Relaxed crystal structures

Hf3Al2 (P4/mbm), relaxed in r2SCAN:
{"group": "P4/mbm", "cell": {"a": 7.59, "c": 3.406}, "sites": [["Hf", "2a", 0, 0, 0], ["Hf", "4h", 0.1769, 0.6769, 0.5], ["Al", "4g", 0.3792, 0.8792, 0]]}
